Relaxed structures: Pm-3m ScAl3(100) on P-42m AgIn5Se8(001)

4 cells of ScAl3(100) on 2 of AgIn5Se8(001), with [011] along [010]; the film is strained by +0.7% and +0.7% in the plane and −0.2% along its normal. The learned potential PET-MAD placed the film on the substrate, for up to three pairs of terminations. DFT then relaxed up to 6 Å on each side of the interface, with the rest of the substrate held and the rest of the film rigid, and the same atoms of each slab alone.

The interface (4 Ag, 36 Al, 20 In, 12 Sc and 32 Se atoms), relaxed in r2SCAN+rVV10:
104
Lattice="0 5.8092 0 -11.6184 0 0 0 0 48" pbc="T T F"
Ag -0.003 0.003 7.308
Se -7.252 1.457 7.445
Se -4.375 4.37 7.44
Se -1.731 1.735 7.505
Se -9.887 4.085 7.504
In -5.807 2.91 8.947
In -8.605 0.021 9.003
In -11.617 2.909 9.049
In -3.013 5.795 9
Se -10.284 1.287 10.678
Se -4.516 1.35 10.7
Se -7.105 4.465 10.702
Se -1.339 4.527 10.678
In -8.714 2.905 12.011
In -2.905 2.905 12.011
Se -7.115 1.306 13.319
Se -1.306 1.306 13.319
Se -10.313 4.504 13.319
Se -4.504 4.504 13.319
In -8.714 0 15
In -2.905 0 15
In -5.809 2.905 15
In 0 2.905 15
Se -10.017 1.601 16.515
Se -4.208 1.601 16.515
Se -7.41 4.208 16.515
Se -1.601 4.208 16.515
Ag -5.809 0 17.878
Ag 0 0 17.878
Se -7.41 1.601 19.241
Se -1.601 1.601 19.241
Se -10.017 4.208 19.241
Se -4.208 4.208 19.241
In -8.714 0 20.756
In -2.905 0 20.756
In -5.809 2.905 20.756
In 0 2.905 20.756
Se -10.313 1.306 22.438
Se -4.504 1.306 22.438
Se -7.115 4.504 22.438
Se -1.306 4.504 22.438
In -8.714 2.905 23.745
In -2.905 2.905 23.745
Se -7.172 1.246 24.938
Se -4.518 4.308 25.148
Se -10.378 4.466 25.076
Se -1.415 1.322 25.279
In -8.784 0.046 26.603
In -5.517 2.406 26.777
In -3.183 0.073 27.004
In -0.124 3.003 26.959
Se -7.072 4.383 27.915
Se -9.475 2.078 28.139
Ag -5.331 0.402 28.667
Se -0.037 5.275 28.668
Se -2.579 2.8 28.869
Al -7.002 4.564 30.401
Al -10.015 1.557 30.465
Al -6.886 1.563 30.513
Al -10.09 4.529 30.543
Al -4.15 4.626 30.537
Al -1.256 1.543 30.61
Al -4.115 1.636 30.555
Al -1.341 4.407 30.563
Al -8.49 3.035 32.398
Sc -8.5 0.138 32.462
Sc -5.59 3.102 32.535
Al -11.419 0.085 32.554
Sc -2.693 0.127 32.602
Al -5.587 0.189 32.584
Sc -11.413 3.012 32.561
Al -2.7 3.03 32.577
Al -9.938 1.58 34.555
Al -7.059 1.608 34.554
Al -4.162 1.596 34.589
Al -1.238 1.58 34.595
Al -9.933 4.481 34.556
Al -7.054 4.509 34.552
Al -4.148 4.495 34.598
Al -1.232 4.489 34.591
Al -11.403 0.135 36.618
Sc -8.5 0.135 36.609
Al -5.594 0.135 36.618
Sc -2.691 0.135 36.609
Sc -11.405 3.04 36.609
Al -8.498 3.04 36.618
Sc -5.595 3.04 36.609
Al -2.689 3.04 36.618
Al -9.95 1.592 38.677
Al -7.048 1.592 38.677
Al -4.141 1.592 38.677
Al -1.239 1.592 38.677
Al -9.953 4.497 38.677
Al -7.046 4.497 38.677
Al -4.144 4.497 38.677
Al -1.237 4.497 38.677
Al -11.405 0.14 40.7
Sc -8.503 0.139 40.676
Al -5.596 0.14 40.7
Sc -2.694 0.139 40.676
Sc -11.407 3.043 40.676
Al -8.501 3.045 40.7
Sc -5.598 3.043 40.676
Al -2.692 3.045 40.7

The strained slab of Pm-3m ScAl3(100) alone (36 Al and 12 Sc atoms), relaxed in r2SCAN+rVV10:
48
Lattice="0 5.8092 0 -11.6184 0 0 0 0 24" pbc="T T F"
Al -9.961 1.551 6.875
Al -7.057 1.551 6.875
Al -4.152 1.551 6.875
Al -1.248 1.551 6.876
Al -9.961 4.455 6.875
Al -7.057 4.456 6.875
Al -4.152 4.456 6.876
Al -1.248 4.455 6.875
Al -11.414 0.099 8.915
Al -5.604 0.099 8.915
Al -8.509 3.003 8.915
Al -2.7 3.003 8.915
Sc -8.509 0.099 8.953
Sc -2.7 0.099 8.953
Sc -11.414 3.003 8.953
Sc -5.604 3.003 8.954
Al -9.961 1.551 10.987
Al -7.057 1.551 10.987
Al -4.152 1.551 10.987
Al -1.248 1.551 10.987
Al -9.961 4.455 10.987
Al -7.057 4.456 10.987
Al -4.152 4.455 10.987
Al -1.247 4.456 10.987
Al -11.412 0.099 13.034
Sc -8.509 0.099 13.025
Al -5.603 0.099 13.034
Sc -2.7 0.099 13.025
Sc -11.414 3.003 13.025
Al -8.508 3.003 13.034
Sc -5.605 3.003 13.025
Al -2.698 3.003 13.034
Al -9.96 1.556 15.093
Al -7.057 1.556 15.093
Al -4.151 1.556 15.093
Al -1.248 1.556 15.093
Al -9.962 4.46 15.093
Al -7.055 4.46 15.093
Al -4.153 4.46 15.093
Al -1.246 4.46 15.093
Al -11.415 0.103 17.116
Sc -8.512 0.102 17.093
Al -5.605 0.103 17.116
Sc -2.703 0.102 17.093
Sc -11.417 3.006 17.093
Al -8.51 3.008 17.116
Sc -5.607 3.006 17.093
Al -2.701 3.008 17.116

The interface (4 Ag, 36 Al, 20 In, 12 Sc and 32 Se atoms), relaxed in r2SCAN+rVV10:
104
Lattice="0 5.8092 0 -11.6184 0 0 0 0 48" pbc="T T F"
Ag -0.003 0.003 7.204
Se -7.252 1.457 7.341
Se -4.375 4.37 7.336
Se -1.731 1.735 7.401
Se -9.887 4.085 7.4
In -5.807 2.91 8.843
In -8.605 0.021 8.899
In -11.617 2.909 8.945
In -3.013 5.795 8.896
Se -10.284 1.287 10.574
Se -4.516 1.35 10.596
Se -7.105 4.465 10.598
Se -1.339 4.527 10.574
In -8.714 2.905 11.907
In -2.905 2.905 11.907
Se -7.115 1.306 13.214
Se -1.306 1.306 13.214
Se -10.313 4.504 13.214
Se -4.504 4.504 13.214
In -8.714 0 14.896
In -2.905 0 14.896
In -5.809 2.905 14.896
In 0 2.905 14.896
Se -10.017 1.601 16.411
Se -4.208 1.601 16.411
Se -7.41 4.208 16.411
Se -1.601 4.208 16.411
Ag -5.809 0 17.774
Ag 0 0 17.774
Se -7.41 1.601 19.137
Se -1.601 1.601 19.137
Se -10.017 4.208 19.137
Se -4.208 4.208 19.137
In -8.714 0 20.652
In -2.905 0 20.652
In -5.809 2.905 20.652
In 0 2.905 20.652
Se -10.313 1.306 22.334
Se -4.504 1.306 22.334
Se -7.115 4.504 22.334
Se -1.306 4.504 22.334
In -8.714 2.905 23.641
In -2.905 2.905 23.641
Se -7.054 1.293 24.813
Se -1.331 1.33 25.051
Se -10.274 4.43 25.059
Se -4.461 4.46 25.072
In -5.857 2.806 26.637
In -2.919 0.032 26.724
In -8.857 0.271 26.707
In -0.156 3.045 26.747
Se -7.294 4.298 28.336
Se -4.35 1.408 28.458
Se -1.616 4.444 28.557
Ag -7.441 1.462 28.797
Se -10.641 1.736 28.769
Sc -3.044 2.892 30.47
Sc -5.887 5.71 30.505
Sc -0.13 5.789 30.53
Sc -8.865 3.008 30.58
Al -8.813 0.051 30.741
Al -5.944 2.833 30.757
Al -0.129 2.888 30.806
Al -3.014 5.785 30.759
Al -4.475 1.418 32.621
Al -1.578 1.431 32.623
Al -10.271 1.451 32.649
Al -4.465 4.335 32.633
Al -7.37 4.358 32.634
Al -1.597 4.356 32.64
Al -7.376 1.44 32.659
Al -10.282 4.363 32.654
Sc -8.824 2.904 34.702
Al -5.921 2.884 34.704
Sc -3.019 2.882 34.687
Al -0.111 2.888 34.7
Al -8.822 5.806 34.722
Sc -5.916 5.786 34.702
Al -3.02 5.788 34.703
Sc -0.114 5.795 34.691
Al -10.278 1.438 36.747
Al -7.373 1.435 36.748
Al -4.469 1.438 36.747
Al -1.564 1.435 36.748
Al -10.277 4.34 36.748
Al -7.373 4.343 36.747
Al -4.468 4.34 36.748
Al -1.564 4.343 36.747
Sc -8.828 2.888 38.769
Al -5.921 2.889 38.828
Sc -3.019 2.888 38.769
Al -0.112 2.889 38.828
Al -8.826 5.793 38.828
Sc -5.923 5.792 38.769
Al -3.017 5.793 38.828
Sc -0.114 5.792 38.769
Al -10.278 1.437 40.854
Al -7.373 1.439 40.858
Al -4.469 1.437 40.854
Al -1.563 1.439 40.858
Al -10.277 4.344 40.858
Al -7.374 4.342 40.854
Al -4.468 4.344 40.858
Al -1.565 4.342 40.854

The strained slab of Pm-3m ScAl3(100) alone (36 Al and 12 Sc atoms), relaxed in r2SCAN+rVV10:
48
Lattice="0 5.8092 0 -11.6184 0 0 0 0 24" pbc="T T F"
Sc -8.816 2.89 6.844
Sc -3.007 2.89 6.844
Sc -5.911 5.794 6.844
Sc -0.102 5.794 6.844
Al -5.911 2.89 6.955
Al -0.102 2.89 6.955
Al -8.816 5.794 6.955
Al -3.006 5.794 6.955
Al -10.268 1.437 8.891
Al -7.363 1.437 8.891
Al -4.459 1.437 8.891
Al -1.554 1.437 8.891
Al -10.268 4.342 8.891
Al -7.363 4.342 8.891
Al -4.459 4.342 8.891
Al -1.554 4.342 8.891
Sc -8.815 2.889 10.957
Al -5.911 2.889 10.971
Sc -3.006 2.889 10.957
Al -0.102 2.889 10.971
Al -8.816 5.794 10.971
Sc -5.911 5.794 10.957
Al -3.006 5.794 10.971
Sc -0.102 5.794 10.957
Al -10.268 1.439 13.006
Al -7.363 1.435 13.006
Al -4.459 1.439 13.006
Al -1.554 1.435 13.006
Al -10.267 4.34 13.006
Al -7.363 4.343 13.006
Al -4.458 4.34 13.006
Al -1.554 4.343 13.006
Sc -8.818 2.888 15.027
Sc -3.009 2.888 15.027
Sc -5.913 5.792 15.027
Sc -0.104 5.792 15.027
Al -5.911 2.889 15.086
Al -0.102 2.889 15.086
Al -8.816 5.794 15.086
Al -3.007 5.794 15.086
Al -10.268 1.437 17.112
Al -7.363 1.44 17.116
Al -4.459 1.437 17.112
Al -1.553 1.44 17.116
Al -10.267 4.344 17.116
Al -7.364 4.342 17.112
Al -4.458 4.344 17.116
Al -1.555 4.342 17.112
